Relaxed structures from a DFT study of gaseous BF2(NH3); name: amminedifluoroboron

They can include metastable forms and fragments. An ion may have rearranged or come apart. Learned potentials proposed many of the starting structures.

The neutral form of BF2(NH3) (1 B, 2 F, 3 H and 1 N atoms, doublet), relaxed in ωB97X-D3(BJ):
7
pbc="F F F"
B 0.131 -0.716 -0.709
F 1.504 -0.737 -0.765
F -0.484 -0.097 -1.77
N -0.23 0.237 0.604
H -1.238 0.298 0.718
H 0.145 1.18 0.476
H 0.172 -0.165 1.446

The anion of BF2(NH3) (1 B, 2 F, 3 H and 1 N atoms, charge -1, singlet), relaxed in ωB97X-D3(BJ):
7
pbc="F F F"
B -0.01 -1.495 -0.781
F 0.692 -2.642 -0.434
F -0.825 -1.866 -1.844
N 0.282 1.683 0.721
H -0.588 2.109 0.414
H 0.136 1.436 1.697
H 0.313 0.775 0.227
